Relaxed surfaces of V3Tc2 (I4/mmm)

Miller indices refer to the conventional cell with roughly a = 3.0 Å, c = 15.0 Å. A slab's termination, or an adsorbate's site, needn't be the most stable one. Unless it was free, the lattice is the bulk crystal's, which may come from another functional.

A (110) slab (12 Tc and 18 V atoms), relaxed in r2SCAN:
30
Lattice="4.2382 0 0 -2.1191 7.5121 0 0 0 25.1554" pbc="T T F"
V 0 0 7.345
Tc 2.12 1.531 7.361
V 0 2.964 7.367
V 2.119 4.549 7.367
Tc -0.001 5.981 7.361
V 2.119 0 9.374
Tc 0 1.516 9.399
V 2.119 2.995 9.392
V 0 4.518 9.392
Tc 2.119 5.996 9.399
V 0 0 11.523
Tc 2.119 1.513 11.518
V 0 2.991 11.528
V 2.119 4.522 11.528
Tc 0 5.999 11.518
V 2.119 0 13.632
Tc 0 1.513 13.638
V 2.119 2.991 13.628
V 0 4.522 13.628
Tc 2.119 5.999 13.638
V 0 0 15.781
Tc 2.119 1.516 15.756
V 0 2.995 15.763
V 2.119 4.518 15.763
Tc 0 5.996 15.756
V 2.119 0 17.81
Tc 0.001 1.531 17.795
V 2.119 2.964 17.789
V 0 4.549 17.789
Tc 2.118 5.981 17.795

A (105) slab (12 Tc and 18 V atoms), relaxed in r2SCAN:
30
Lattice="2.9968 0 0 -1.4984 10.6096 0 0 0 25.1935" pbc="T T F"
V 1.498 10.564 7.348
V 1.498 2.123 7.374
Tc 0 4.273 7.394
V 1.498 6.398 7.362
Tc 0 8.551 7.391
V 1.498 0.025 9.433
Tc 0 2.114 9.395
V 1.498 4.261 9.38
Tc 0 6.408 9.423
V 1.498 8.503 9.41
Tc 0 0.013 11.53
V 1.498 2.153 11.54
Tc 0 4.279 11.538
V 1.498 6.372 11.53
V 0 8.517 11.557
V 1.498 4.265 13.637
V 1.498 0.02 13.654
Tc 0 2.16 13.663
V 0 6.41 13.664
Tc 1.498 8.504 13.656
Tc 0 0.058 15.798
V 1.498 2.148 15.76
V 0 4.279 15.783
Tc 1.498 6.375 15.77
V 0 8.521 15.813
V 1.498 0.049 17.82
V 0 2.219 17.846
Tc 1.498 4.232 17.803
V 0 6.384 17.832
Tc 1.498 8.51 17.799

A (001) slab (4 Tc and 6 V atoms), relaxed in r2SCAN:
10
Lattice="2.9968 0 0 0 2.9968 0 0 0 28.0478" pbc="T T F"
V 0 0 7.4
Tc 1.498 1.498 8.73
V 0 0 10.274
Tc 1.498 1.498 11.784
V 0 0 13.259
V 1.498 1.498 14.789
Tc 0 0 16.263
V 1.498 1.498 17.774
Tc 0 0 19.318
V 1.498 1.498 20.648

A (103) slab (12 Tc and 18 V atoms), relaxed in r2SCAN:
30
Lattice="2.9968 0 0 -1.4984 8.7544 0 0 0 29.4926" pbc="T T F"
V 0 2.449 7.475
Tc 1.498 0.606 7.892
V 1.498 7.231 8.38
Tc 0 5.214 8.848
V 1.498 3.124 9.352
V 0 1.026 9.891
Tc 0 7.75 10.394
V 1.498 5.668 10.849
Tc 0 3.609 11.403
V 1.498 1.572 11.95
V 1.498 8.234 12.437
Tc 0 6.208 12.948
V 1.498 4.15 13.455
Tc 0 2.068 13.97
V 1.498 0.034 14.5
V 1.498 6.703 14.993
Tc 0 4.669 15.523
V 1.498 2.587 16.037
Tc 0 0.528 16.544
V 0 7.257 17.055
V 1.498 5.165 17.543
Tc 0 3.128 18.09
V 1.498 1.069 18.644
Tc 1.498 7.741 19.099
V 0 5.71 19.601
V 1.498 3.612 20.14
Tc 0 1.522 20.645
V 0 8.26 21.113
Tc 1.498 6.131 21.601
V 0 4.288 22.017

A (107) slab (12 Tc and 18 V atoms), relaxed in r2SCAN:
30
Lattice="2.9968 0 0 -1.4984 12.9015 0 0 0 24.6531" pbc="T T F"
V -0.001 7.184 7.406
Tc 1.498 9.096 7.715
V -0.001 11.204 8.038
Tc 0 0.404 8.405
V 1.498 2.385 8.685
V 0.001 4.518 9.033
Tc 1.498 6.629 9.325
V 0 8.762 9.724
Tc 1.498 10.875 10.088
V 1.498 0.041 10.406
V 0 2.139 10.769
Tc 1.498 4.213 11.072
V 0 6.318 11.447
Tc 1.498 8.408 11.814
V 0 10.486 12.141
V 1.499 12.603 12.512
Tc 1.499 1.779 12.84
V 0 3.869 13.207
Tc 1.498 5.974 13.581
V 0 8.048 13.884
V 1.499 10.145 14.248
Tc 0 12.213 14.565
V 0 1.425 14.929
Tc 1.499 3.558 15.329
V -0.001 5.669 15.621
V 1.499 7.802 15.968
Tc 0 9.783 16.248
V 1.5 11.884 16.615
Tc 1.499 1.091 16.938
V 0.001 3.003 17.247

A (1 1 10) slab (18 Tc and 27 V atoms), relaxed in r2SCAN:
45
Lattice="4.2382 0 0 0 12.9883 0 0 0 24.3927" pbc="T T F"
V 0 11.142 7.43
V 0 0.787 7.459
Tc 0 3.507 7.458
V 0 6.025 7.475
Tc 0 8.697 7.471
Tc 2.119 1.703 8.505
V 2.119 4.334 8.478
Tc 2.119 6.946 8.535
V 2.119 9.517 8.508
V 2.119 12.12 8.522
Tc 0 0.02 9.721
V 0 2.662 9.688
V 0 7.856 9.725
Tc 0 5.267 9.76
V 0 10.44 9.759
V 2.119 0.911 10.95
Tc 2.119 3.508 10.964
V 2.119 6.09 10.958
V 2.119 8.705 10.995
Tc 2.119 11.283 10.964
Tc 0 1.762 12.194
V 0 4.335 12.187
V 0 6.971 12.205
Tc 0 9.543 12.199
V 0 12.147 12.196
Tc 2.119 0.023 13.428
V 2.119 2.601 13.397
V 2.119 5.215 13.435
Tc 2.119 7.798 13.428
V 2.119 10.394 13.443
V 0 0.866 14.634
Tc 0 6.039 14.633
V 0 3.45 14.668
V 0 8.643 14.705
Tc 0 11.286 14.672
V 2.119 1.788 15.885
Tc 2.119 4.359 15.858
V 2.119 6.971 15.915
Tc 2.119 9.602 15.888
V 2.119 12.174 15.87
Tc 0 2.609 16.922
V 0 5.281 16.918
Tc 0 7.798 16.935
V 0 10.518 16.933
V 0 0.163 16.963

A (215) slab (18 Tc and 27 V atoms), relaxed in r2SCAN:
45
Lattice="6.7012 0 0 -3.3506 8.2254 0 0 0 24.3658" pbc="T T F"
Tc 2.653 7.611 7.444
V 1.272 1.035 7.456
Tc 3.338 2.721 7.459
V -1.388 4.313 7.454
V 0.625 6.063 7.46
V 5.333 1.604 8.472
Tc 0.636 3.289 8.497
V 2.682 4.903 8.528
V -2.016 6.581 8.513
Tc -0.023 8.185 8.509
Tc 0.69 0.54 9.731
V 2.713 2.214 9.696
Tc 4.71 3.864 9.727
V 0.025 5.495 9.72
V 2.039 7.143 9.722
V 0.016 2.744 10.939
Tc 4.7 1.084 10.954
Tc 2.023 4.39 10.951
V 4.039 6.013 10.972
V -0.664 7.695 10.95
V 6.698 0 12.186
Tc 2.008 1.612 12.188
V 4.021 3.276 12.183
Tc -0.667 4.939 12.178
V 1.344 6.551 12.18
V 4.002 0.538 13.393
Tc -0.682 2.162 13.415
V 1.324 3.807 13.426
Tc 3.341 5.467 13.412
V -1.346 7.082 13.416
V 1.315 1.056 14.646
Tc 3.331 2.687 14.639
Tc 0.65 6.011 14.634
V 2.652 7.634 14.644
V -1.373 4.337 14.669
V 5.36 1.648 15.838
Tc 0.704 3.263 15.869
V 2.709 4.947 15.894
Tc -1.988 6.591 15.857
V 0.006 8.195 15.853
V 0.715 0.488 16.905
V 2.728 2.238 16.912
Tc 4.703 3.831 16.907
V 0.068 5.516 16.91
Tc 2.038 7.165 16.922

A (112) slab (24 Tc and 36 V atoms), relaxed in r2SCAN:
60
Lattice="4.2382 0 0 0 15.6105 0 0 0 26.797" pbc="T T F"
V 0 0.073 7.502
Tc 2.119 1.509 7.814
Tc 2.119 9.421 7.88
V 0 2.866 8.202
V 0 10.684 8.274
V 2.119 4.407 8.594
V 2.119 12.209 8.592
Tc 0 13.584 8.944
Tc 0 5.763 8.955
V 2.119 15.034 9.213
V 2.119 7.271 9.337
Tc 0 0.881 9.738
Tc 0 8.675 9.723
V 2.119 2.305 10.13
V 2.119 10.126 10.125
V 0 3.775 10.54
V 0 11.564 10.548
Tc 2.119 5.194 10.937
Tc 2.119 12.996 10.941
V 0 6.647 11.324
V 0 14.448 11.354
Tc 2.119 0.302 11.77
Tc 2.119 8.106 11.76
V 0 1.717 12.197
V 0 9.524 12.173
V 2.119 3.206 12.595
V 2.119 11.006 12.6
Tc 0 4.626 12.981
Tc 0 12.427 13
V 2.119 6.078 13.399
V 2.119 13.885 13.398
Tc 0 7.537 13.797
Tc 0 15.338 13.816
V 2.119 1.147 14.202
V 2.119 8.957 14.197
V 0 2.636 14.6
V 0 10.44 14.624
Tc 2.119 4.051 15.026
Tc 2.119 11.858 15.037
V 0 5.516 15.443
V 0 13.317 15.473
Tc 2.119 6.968 15.856
Tc 2.119 14.77 15.86
V 0 8.4 16.249
V 0 0.579 16.256
V 2.119 2.049 16.667
V 2.119 9.838 16.672
Tc 0 3.472 17.059
Tc 0 11.289 17.074
V 2.119 12.693 17.46
V 2.119 4.93 17.584
Tc 0 14.201 17.842
Tc 0 6.38 17.853
V 2.119 7.755 18.205
V 2.119 15.557 18.203
V 0 9.28 18.523
V 0 1.487 18.595
Tc 2.119 10.542 18.917
Tc 2.119 2.845 18.983
V 0 4.281 19.295

A (118) slab (16 Tc and 24 V atoms), relaxed in r2SCAN with the first 16 atoms held:
40
Lattice="4.2382 0 0 2.1191 11.3261 0 0 0 25.5002" pbc="T T F"
Tc 2.119 8.96 10.633
V 2.119 6.397 10.937
V 2.119 3.792 11.193
Tc 2.119 1.23 11.496
V 4.238 9.965 11.768
Tc 4.238 7.374 12.039
V 4.238 4.811 12.342
V 4.238 2.206 12.598
Tc 2.119 10.97 12.902
V 2.119 8.379 13.173
Tc 2.119 5.788 13.444
V 2.119 3.225 13.748
V 2.119 0.621 14.004
Tc 4.238 9.384 14.307
V 4.238 6.793 14.579
Tc 4.238 4.202 14.85
Tc 4.238 6.061 7.555
V 4.238 3.384 7.752
Tc 4.238 0.836 7.996
V 2.119 9.485 8.266
V 2.119 6.878 8.505
Tc 2.119 4.356 8.715
V 2.119 1.77 8.92
Tc 4.238 10.509 9.238
V 4.238 7.99 9.476
V 4.238 5.402 9.803
Tc 4.238 2.834 10.095
V 4.238 0.241 10.319
V 4.238 1.615 15.178
V 2.119 10.365 15.407
Tc 2.119 7.821 15.704
V 2.119 5.187 16.073
Tc 2.119 2.646 16.26
V 2.119 0.09 16.555
V 4.238 8.826 16.815
Tc 4.238 6.249 17.013
V 4.238 3.699 17.232
Tc 4.238 0.998 17.504
V 2.119 9.905 17.795
V 2.119 7.243 17.982

A (102) slab (16 Tc and 24 V atoms), relaxed in r2SCAN with the first 16 atoms held:
40
Lattice="2.9968 0 0 0 16.1756 0 0 0 25.4171" pbc="T T F"
V 0 0.554 10.609
V 1.498 5.312 10.894
V 0 10.069 11.178
Tc 1.498 14.807 11.455
Tc 0 3.349 11.724
V 1.498 8.087 12.001
V 0 12.844 12.285
V 1.498 1.426 12.57
Tc 0 6.164 12.847
Tc 1.498 10.881 13.115
V 0 15.619 13.393
V 1.498 4.201 13.677
V 0 8.959 13.962
Tc 1.498 13.697 14.239
Tc 0 2.238 14.507
V 1.498 6.976 14.784
Tc 0 8.285 7.474
Tc 1.498 13.061 7.73
V 0 1.622 8.015
V 1.498 6.491 8.152
V 0 11.269 8.386
Tc 1.498 16.008 8.674
Tc 0 4.502 8.985
V 1.498 9.206 9.208
V 0 13.972 9.459
V 1.498 2.554 9.769
Tc 0 7.278 10.107
Tc 1.498 11.989 10.35
V 0 11.741 15.056
V 1.498 0.312 15.321
Tc 0 5.025 15.675
Tc 1.498 9.744 15.939
V 0 14.507 16.164
V 1.498 3.009 16.455
V 0 7.8 16.717
Tc 1.498 12.514 17.021
Tc 0 1.031 17.253
V 1.498 5.89 17.396
V 0 10.77 17.699
V 1.498 15.423 17.915
